Relaxed structures: Ti(0001) on Sr-ended SrHfO3(101) (orthorhombic perovskite structure)

The metal film is strained to fit the substrate, and the learned potential PET-MAD placed it. DFT then relaxed the substrate's upper half and the film's two nearest planes, with the rest of the film rigid.

The substrate's slab alone (24 Hf, 72 O and 24 Sr atoms), relaxed in r2SCAN+rVV10:
120
Lattice="0 8.1393 0 -16.3127 0 0 0 0 30.9516" pbc="T T F"
O -14.279 2.038 5.5
O -6.122 2.038 5.5
O -10.022 6.107 5.634
O -1.865 6.107 5.634
O -12.189 4.129 5.71
O -4.033 4.129 5.71
O -12.189 8.087 5.711
O -4.033 8.087 5.711
Hf -14.206 0.064 5.914
Hf -6.05 0.064 5.914
Hf -14.206 4.012 5.914
Hf -6.05 4.012 5.914
Hf -10.172 4.103 5.939
Hf -2.015 4.103 5.939
Hf -10.172 8.111 5.939
Hf -2.015 8.111 5.939
O -16.268 0.047 6.132
O -8.111 0.047 6.132
O -10.167 2.037 6.119
O -2.011 2.037 6.119
O -16.268 4.029 6.132
O -8.111 4.029 6.132
O -14.287 6.108 6.062
O -6.13 6.108 6.062
Sr -12.261 6.106 7.646
Sr -4.105 6.106 7.646
Sr -16.299 6.106 7.68
Sr -8.143 6.106 7.68
O -14 0.319 7.849
O -5.844 0.319 7.849
Sr -16.205 2.038 7.774
Sr -8.049 2.038 7.774
O -13.999 3.756 7.849
O -5.843 3.756 7.849
Sr -12.064 2.037 7.861
Sr -3.907 2.037 7.861
O -10.411 4.36 7.866
O -2.255 4.36 7.866
O -10.41 7.851 7.866
O -2.254 7.851 7.866
O -9.921 2.035 9.518
O -1.764 2.035 9.518
O -13.878 6.105 9.631
O -5.722 6.105 9.631
O -16.262 4.385 9.659
O -8.105 4.385 9.659
O -16.262 7.824 9.66
O -8.106 7.824 9.66
Hf -14.231 0.005 9.916
Hf -10.134 0.008 9.923
Hf -6.075 0.005 9.916
Hf -1.977 0.008 9.923
Hf -14.231 4.066 9.916
Hf -10.134 4.063 9.923
Hf -6.074 4.066 9.916
Hf -1.978 4.063 9.923
O -14.573 2.035 10.115
O -6.416 2.035 10.115
O -12.185 0.301 10.154
O -4.029 0.301 10.154
O -12.185 3.768 10.154
O -4.029 3.768 10.154
O -10.372 6.104 10.237
O -2.215 6.104 10.237
Sr -12.3 6.105 11.825
Sr -8.174 6.105 11.783
Sr -4.144 6.105 11.825
Sr -0.018 6.105 11.783
O -9.904 0.316 11.934
O -1.747 0.316 11.934
O -9.904 3.755 11.934
O -1.747 3.755 11.934
O -14.447 4.372 11.94
O -6.29 4.372 11.94
O -14.447 7.838 11.941
O -6.291 7.838 11.941
Sr -12.066 2.035 11.977
Sr -3.909 2.035 11.977
Sr -16.172 2.035 12.051
Sr -8.016 2.035 12.051
O -13.914 2.035 13.694
O -5.757 2.035 13.694
O -9.741 6.105 13.735
O -1.584 6.105 13.735
O -12.177 4.447 13.787
O -4.02 4.447 13.787
O -12.176 7.763 13.787
O -4.02 7.763 13.787
Hf -10.142 0.013 14.013
Hf -1.986 0.013 14.013
Hf -14.213 4.091 14.028
Hf -10.142 4.058 14.013
Hf -6.056 4.091 14.028
Hf -1.986 4.058 14.013
Hf -14.213 8.119 14.028
Hf -6.056 8.119 14.028
O -16.25 0.373 14.178
O -8.094 0.373 14.178
O -10.564 2.035 14.175
O -2.408 2.035 14.175
O -16.25 3.698 14.178
O -8.094 3.698 14.178
O -14.524 6.105 14.372
O -6.368 6.105 14.372
Sr -12.159 6.105 15.809
Sr -8.392 6.105 15.838
Sr -4.003 6.105 15.809
Sr -0.236 6.105 15.838
Sr -12.252 2.036 15.936
Sr -4.096 2.036 15.936
O -14.031 0.348 16.026
O -5.875 0.348 16.026
Sr -15.943 2.035 15.951
Sr -7.787 2.035 15.951
O -14.032 3.724 16.026
O -5.875 3.724 16.026
O -10.268 4.402 16.007
O -2.112 4.402 16.007
O -10.268 7.808 16.007
O -2.112 7.808 16.007

The strained film alone (68 Ti atoms), relaxed in r2SCAN+rVV10:
68
Lattice="0 8.1393 0 -16.3127 0 0 0 0 30.9516" pbc="T T F"
Ti -2.733 0.157 18.467
Ti -5.612 0.635 18.467
Ti -8.491 1.114 18.467
Ti -11.37 1.593 18.467
Ti -14.248 2.072 18.467
Ti -0.814 2.551 18.467
Ti -3.693 3.029 18.467
Ti -6.572 3.508 18.467
Ti -9.45 3.987 18.467
Ti -12.329 4.466 18.467
Ti -15.208 4.944 18.467
Ti -1.774 5.423 18.467
Ti -4.652 5.902 18.467
Ti -7.531 6.381 18.467
Ti -10.41 6.86 18.467
Ti -13.289 7.338 18.467
Ti -16.167 7.817 18.467
Ti -14.581 0.437 20.574
Ti -1.147 0.916 20.574
Ti -4.026 1.395 20.574
Ti -6.905 1.873 20.574
Ti -9.784 2.352 20.574
Ti -12.662 2.831 20.574
Ti -15.541 3.31 20.574
Ti -2.107 3.789 20.574
Ti -4.986 4.267 20.574
Ti -7.864 4.746 20.574
Ti -10.743 5.225 20.574
Ti -13.622 5.704 20.574
Ti -0.188 6.182 20.574
Ti -3.067 6.661 20.574
Ti -5.945 7.14 20.574
Ti -8.824 7.619 20.574
Ti -11.703 8.098 20.574
Ti -2.735 0.076 22.928
Ti -5.614 0.555 22.928
Ti -8.492 1.034 22.928
Ti -11.371 1.512 22.928
Ti -14.25 1.991 22.928
Ti -0.816 2.47 22.928
Ti -3.695 2.949 22.928
Ti -6.573 3.428 22.928
Ti -9.452 3.906 22.928
Ti -12.331 4.385 22.928
Ti -15.209 4.864 22.928
Ti -1.775 5.343 22.928
Ti -4.654 5.821 22.928
Ti -7.533 6.3 22.928
Ti -10.412 6.779 22.928
Ti -13.29 7.258 22.928
Ti -16.169 7.737 22.928
Ti -14.57 0.236 25.241
Ti -1.136 0.715 25.241
Ti -4.014 1.193 25.241
Ti -6.893 1.672 25.241
Ti -9.772 2.151 25.241
Ti -12.65 2.63 25.241
Ti -15.529 3.108 25.241
Ti -2.095 3.587 25.241
Ti -4.974 4.066 25.241
Ti -7.853 4.545 25.241
Ti -10.731 5.024 25.241
Ti -13.61 5.502 25.241
Ti -0.176 5.981 25.241
Ti -3.055 6.46 25.241
Ti -5.934 6.939 25.241
Ti -8.812 7.417 25.241
Ti -11.691 7.896 25.241
